Relaxed structures: Al0.3125Ga0.6875P/GaAs0.1875P0.8125 on AlAs0.125P0.875(001)

Each layer is strained to the substrate's lattice, and an alloy is one quasirandom cell.

Bulk Al0.3125Ga0.6875P, strained in its (001) plane (5 Al, 11 Ga and 16 P atoms), relaxed in r2SCAN+rVV10:
32
Lattice="7.7626 0 0 0 7.7626 0 0 0 10.8051" pbc="T T T"
Ga 3.882 3.884 0.675
Al 7.761 3.883 0.673
Al 3.883 7.762 0.678
Al 7.761 7.761 0.675
P 1.941 0 2.027
P 1.94 3.882 2.027
P 5.822 3.883 2.028
P 5.823 7.761 2.029
Ga 1.942 1.941 3.382
Al 5.821 1.94 3.38
Ga 1.942 5.821 3.382
Ga 5.821 5.821 3.381
P 0 1.942 4.729
P 3.881 1.941 4.731
P -0.001 5.821 4.729
P 3.882 5.821 4.73
Ga 0.002 3.883 6.079
Ga 3.88 3.883 6.078
Ga 0.002 7.761 6.078
Ga 3.88 7.761 6.077
P 1.941 3.883 7.426
P 5.822 3.882 7.424
P 1.942 7.761 7.428
P 5.821 7.762 7.426
Al 1.94 1.942 8.776
Ga 5.821 1.942 8.774
Ga 1.942 5.82 8.774
Ga 5.821 5.82 8.775
P 3.881 1.941 10.129
P 7.762 1.941 10.129
P 0.001 5.822 10.127
P 3.88 5.822 10.128

Bulk GaAs0.1875P0.8125, strained in its (001) plane (GaAs0.1875P0.8125), relaxed in r2SCAN+rVV10:
{"group": "C2", "cell": {"a": 10.978, "b": 10.978, "c": 10.924, "beta": 90.0}, "sites": [["As", "2a", 0, 0.2516, 0], ["As", "4c", 0.0001, 0.9992, 0.251], ["Ga", "4c", 0.1238, 0.6249, 0.3749], ["Ga", "4c", 0.1241, 0.6244, 0.8741], ["Ga", "4c", 0.1244, 0.3757, 0.6258], ["Ga", "4c", 0.1271, 0.3781, 0.1294], ["Ga", "4c", 0.1272, 0.872, 0.6209], ["Ga", "4c", 0.1276, 0.8723, 0.1217], ["Ga", "4c", 0.1277, 0.1277, 0.3783], ["Ga", "4c", 0.1306, 0.1249, 0.8749], ["P", "2a", 0, 0.7482, 0], ["P", "2b", 0, 0.2519, 0.5], ["P", "2b", 0, 0.7482, 0.5], ["P", "4c", 0, 0.5009, 0.749], ["P", "4c", 0.248, 0.4999, 0.0001], ["P", "4c", 0.2482, 0.5001, 0.4999], ["P", "4c", 0.249, 0.7499, 0.7489], ["P", "4c", 0.249, 0.7502, 0.2511]]}

A superlattice of the two layers (9 Al, 5 As, 39 Ga and 43 P atoms), relaxed in r2SCAN:
96
Lattice="7.7626 0 0 0 7.7626 0 0 0 32.5937" pbc="T T T"
Ga 3.893 3.887 0.666
Al 7.754 3.927 0.702
Al 0.001 7.717 0.692
Al 3.881 7.759 0.656
P 1.952 3.89 2.024
P 5.815 3.889 2.043
P 1.951 7.754 2.024
P 5.813 7.754 2.024
Ga 1.945 1.942 3.372
Al 5.821 1.937 3.376
Ga 1.955 5.82 3.386
Ga 5.811 5.824 3.392
P 0.003 1.941 4.722
P 3.882 1.939 4.726
P 0.002 5.822 4.724
P 3.882 5.823 4.744
Ga 3.879 0.002 6.081
Ga 0.003 3.883 6.073
Ga 3.88 3.879 6.08
Ga 0.004 7.762 6.074
P 1.941 0 7.427
P 5.823 0 7.424
P 1.94 3.881 7.426
P 5.824 3.88 7.423
Al 1.94 1.941 8.774
Ga 5.821 1.941 8.773
Ga 1.942 5.821 8.769
Ga 5.822 5.82 8.772
P 0.001 1.938 10.124
P 3.88 1.939 10.125
P 0.003 5.824 10.124
P 3.88 5.824 10.124
Al 3.884 -0.001 11.481
Al 7.761 -0.001 11.476
Al 0.001 3.881 11.466
Ga 3.878 3.884 11.471
P 1.939 0.002 12.826
P 1.938 3.88 12.825
P 5.823 3.878 12.81
P 5.824 7.761 12.83
Ga 1.942 1.941 14.186
Al 5.82 1.949 14.172
Ga 1.937 5.821 14.176
Ga 5.826 5.807 14.166
P 3.887 1.949 15.528
P 7.756 1.951 15.529
P 3.887 5.813 15.507
P 7.757 5.813 15.527
Ga 3.921 7.75 16.845
Ga 7.721 0 16.861
Ga 0.003 3.883 16.896
Ga 3.877 3.895 16.88
P 1.949 3.893 18.249
P 5.813 3.891 18.226
As 1.948 7.751 18.247
P 5.813 7.753 18.244
Ga 1.986 1.982 19.616
Ga 5.779 1.953 19.563
Ga 5.818 5.809 19.606
Ga 1.942 5.78 19.66
P 3.899 1.957 20.981
As 7.747 1.955 20.977
P 3.897 5.807 20.985
P 7.745 5.804 20.983
Ga 3.923 -0.001 22.311
Ga 7.717 7.72 22.346
Ga 3.892 3.883 22.358
Ga 7.754 3.92 22.393
P 1.948 3.888 23.722
P 5.815 3.888 23.722
As 1.947 7.757 23.721
P 5.813 7.756 23.722
Ga 1.94 1.984 25.112
Ga 5.821 1.951 25.065
Ga 1.947 5.78 25.12
Ga 5.813 5.813 25.073
P 3.896 1.956 26.439
P 7.746 1.957 26.439
P 3.896 5.806 26.438
P 7.746 5.808 26.439
Ga 7.72 0.001 27.765
Ga 3.894 3.889 27.806
Ga 7.749 3.882 27.814
Ga 3.922 7.756 27.754
P 1.947 3.889 29.149
P 5.815 3.888 29.169
As 1.947 7.757 29.152
P 5.813 7.756 29.151
Ga 5.78 1.94 30.492
Ga 1.984 1.987 30.525
Ga 5.818 5.822 30.527
Ga 1.943 5.778 30.558
P 3.89 1.948 31.902
As 7.755 1.946 31.905
P 3.887 5.817 31.898
P 7.756 5.816 31.896
